Relaxed structures from a DFT study of Ti(NH)F4 adsorbed on N/Ti-terminated TiN(100)

They can include metastable forms and reference structures, such as a clean host or a free molecule. Learned potentials proposed many of the starting structures, and made any amorphous part.

A slab (F4HN49Ti49), relaxed in rev-vdW-DF2 with the first 48 atoms held:
103
Lattice="10.7848 0 0 -4.148 9.9552 0 0 0 25" pbc="T T F"
N 0.01 0 6
Ti 2.084 0.415 6
N 4.158 0.83 6
Ti 6.232 1.244 6
N 8.306 1.659 6
Ti -0.405 2.074 6
N 1.669 2.489 6
Ti 3.743 2.904 6
N 5.817 3.318 6
Ti 7.891 3.733 6
N -0.82 4.148 6
Ti 1.254 4.563 6
N 3.328 4.978 6
Ti 5.402 5.392 6
N 7.476 5.807 6
Ti -1.234 6.222 6
N 0.84 6.637 6
Ti 2.914 7.052 6
N 4.988 7.466 6
Ti 7.062 7.881 6
N -1.649 8.296 6
Ti 0.425 8.711 6
N 2.499 9.126 6
Ti 4.573 9.54 6
Ti 0.01 0 8.115
N 2.084 0.415 8.115
Ti 4.158 0.83 8.115
N 6.232 1.244 8.115
Ti 8.306 1.659 8.115
N -0.405 2.074 8.115
Ti 1.669 2.489 8.115
N 3.743 2.904 8.115
Ti 5.817 3.318 8.115
N 7.891 3.733 8.115
Ti -0.82 4.148 8.115
N 1.254 4.563 8.115
Ti 3.328 4.978 8.115
N 5.402 5.392 8.115
Ti 7.476 5.807 8.115
N -1.234 6.222 8.115
Ti 0.84 6.637 8.115
N 2.914 7.052 8.115
Ti 4.988 7.466 8.115
N 7.062 7.881 8.115
Ti -1.649 8.296 8.115
N 0.425 8.711 8.115
Ti 2.499 9.126 8.115
N 4.573 9.54 8.115
Ti 2.052 0.406 10.222
N 4.157 0.829 10.24
Ti 6.259 1.225 10.22
Ti -0.418 2.045 10.219
N 1.667 2.488 10.24
Ti 3.75 2.901 10.213
N 5.818 3.316 10.239
Ti 7.892 3.711 10.22
N -0.82 4.145 10.241
Ti 1.255 4.564 10.217
N 3.328 4.981 10.24
Ti 5.399 5.411 10.22
N 7.476 5.809 10.24
Ti -1.239 6.228 10.212
N 0.842 6.639 10.239
Ti 2.926 7.076 10.221
Ti 7.036 7.905 10.219
N -1.651 8.296 10.24
Ti 0.444 8.716 10.218
N 0.006 -0.001 10.262
N 8.308 1.653 10.263
N 4.986 7.471 10.263
N 2.508 9.127 10.269
Ti 4.589 9.544 10.28
Ti 4.153 0.838 12.225
Ti 1.673 2.502 12.229
Ti 5.806 3.325 12.227
Ti -0.812 4.161 12.228
Ti 3.321 4.969 12.229
Ti 7.486 5.796 12.226
Ti 0.838 6.628 12.229
Ti -1.639 8.285 12.226
N 6.209 1.258 12.321
N -0.392 2.107 12.321
N 2.897 7.029 12.325
N 7.084 7.856 12.317
N 2.101 0.419 12.373
Ti 8.292 1.716 12.351
N 3.742 2.904 12.374
N 7.891 3.745 12.369
N 1.254 4.563 12.377
N 5.403 5.38 12.369
N -1.234 6.221 12.375
Ti 4.995 7.408 12.351
N 0.414 8.707 12.364
Ti 2.441 9.112 12.384
N 4.588 9.543 12.418
Ti 0.069 0.012 12.465
F 2.641 9.154 14.342
F 8.268 1.483 14.377
F 4.885 7.615 14.377
N 6.495 9.924 14.434
Ti 4.697 9.566 14.663
H 0.565 0.1 15.164
F 4.535 9.532 16.434

A slab (F4HN49Ti49), relaxed in rev-vdW-DF2 with the first 48 atoms held:
103
Lattice="10.7848 0 0 -4.148 9.9552 0 0 0 25" pbc="T T F"
N 0.01 0 6
Ti 2.084 0.415 6
N 4.158 0.83 6
Ti 6.232 1.244 6
N 8.306 1.659 6
Ti -0.405 2.074 6
N 1.669 2.489 6
Ti 3.743 2.904 6
N 5.817 3.318 6
Ti 7.891 3.733 6
N -0.82 4.148 6
Ti 1.254 4.563 6
N 3.328 4.978 6
Ti 5.402 5.392 6
N 7.476 5.807 6
Ti -1.234 6.222 6
N 0.84 6.637 6
Ti 2.914 7.052 6
N 4.988 7.466 6
Ti 7.062 7.881 6
N -1.649 8.296 6
Ti 0.425 8.711 6
N 2.499 9.126 6
Ti 4.573 9.54 6
Ti 0.01 0 8.115
N 2.084 0.415 8.115
Ti 4.158 0.83 8.115
N 6.232 1.244 8.115
Ti 8.306 1.659 8.115
N -0.405 2.074 8.115
Ti 1.669 2.489 8.115
N 3.743 2.904 8.115
Ti 5.817 3.318 8.115
N 7.891 3.733 8.115
Ti -0.82 4.148 8.115
N 1.254 4.563 8.115
Ti 3.328 4.978 8.115
N 5.402 5.392 8.115
Ti 7.476 5.807 8.115
N -1.234 6.222 8.115
Ti 0.84 6.637 8.115
N 2.914 7.052 8.115
Ti 4.988 7.466 8.115
N 7.062 7.881 8.115
Ti -1.649 8.296 8.115
N 0.425 8.711 8.115
Ti 2.499 9.126 8.115
N 4.573 9.54 8.115
N 0.01 0.003 10.242
Ti 2.082 0.432 10.22
N 4.157 0.831 10.242
Ti 6.227 1.248 10.217
N 8.309 1.661 10.242
Ti -0.391 2.095 10.224
Ti 3.719 2.92 10.223
N 5.815 3.319 10.242
Ti 7.908 3.738 10.22
Ti 1.254 4.563 10.25
Ti 5.386 5.387 10.22
N 7.478 5.806 10.242
Ti -1.21 6.206 10.223
Ti 2.899 7.03 10.224
N 4.985 7.465 10.242
Ti 7.067 7.878 10.217
N -1.648 8.294 10.242
Ti 0.426 8.693 10.22
N 2.499 9.123 10.242
Ti 4.573 9.54 10.219
N 1.668 2.493 10.264
N -0.815 4.149 10.264
N 3.324 4.977 10.264
N 0.841 6.632 10.264
Ti 4.162 0.828 12.23
Ti 8.303 1.655 12.233
Ti 5.821 3.315 12.23
Ti 7.473 5.811 12.23
Ti 4.99 7.471 12.233
Ti -1.654 8.298 12.23
Ti 2.502 9.13 12.233
Ti -4.141 9.951 12.233
N -0.419 2.053 12.335
N 3.763 2.89 12.331
N 1.254 4.563 12.329
N -1.254 6.235 12.331
N 2.928 7.073 12.335
N 2.085 0.405 12.365
N 6.232 1.244 12.376
Ti 1.674 2.457 12.365
N 7.882 3.73 12.365
Ti -0.851 4.141 12.365
Ti 3.36 4.985 12.365
N 5.412 5.395 12.365
Ti 0.834 6.668 12.365
N 7.061 7.881 12.376
N 0.424 8.721 12.365
N 4.573 9.54 12.377
F 1.633 2.669 14.37
F -0.639 4.184 14.37
F 3.148 4.941 14.37
F 0.875 6.457 14.37
Ti 1.254 4.563 14.905
N 1.254 4.563 16.582
H 1.254 4.562 17.603
